Relaxed crystal structures

Nb2V2C3 (C2/m), relaxed in r2SCAN:
{"group": "C2/m", "cell": {"a": 10.389, "b": 3.074, "c": 5.22, "beta": 106.64}, "sites": [["Nb", "4i", 0.3832, 0, 0.1432], ["V", "4i", 0.1474, 0, 0.3488], ["C", "2a", 0, 0, 0], ["C", "4i", 0.2476, 0, 0.7442]]}

Ti2TaNb (Fm-3m), relaxed in r2SCAN:
{"group": "Fm-3m", "cell": {"a": 6.574}, "sites": [["Ti", "8c", 0.25, 0.25, 0.25], ["Nb", "4b", 0.5, 0.5, 0.5], ["Ta", "4a", 0, 0, 0]]}

Nb4NiGa (P4/mcc), relaxed in r2SCAN:
{"group": "P4/mcc", "cell": {"a": 6.267, "c": 4.999}, "sites": [["Nb", "8m", 0.1455, 0.3349, 0], ["Ni", "2a", 0, 0, 0.25], ["Ga", "2c", 0.5, 0.5, 0.25]]}
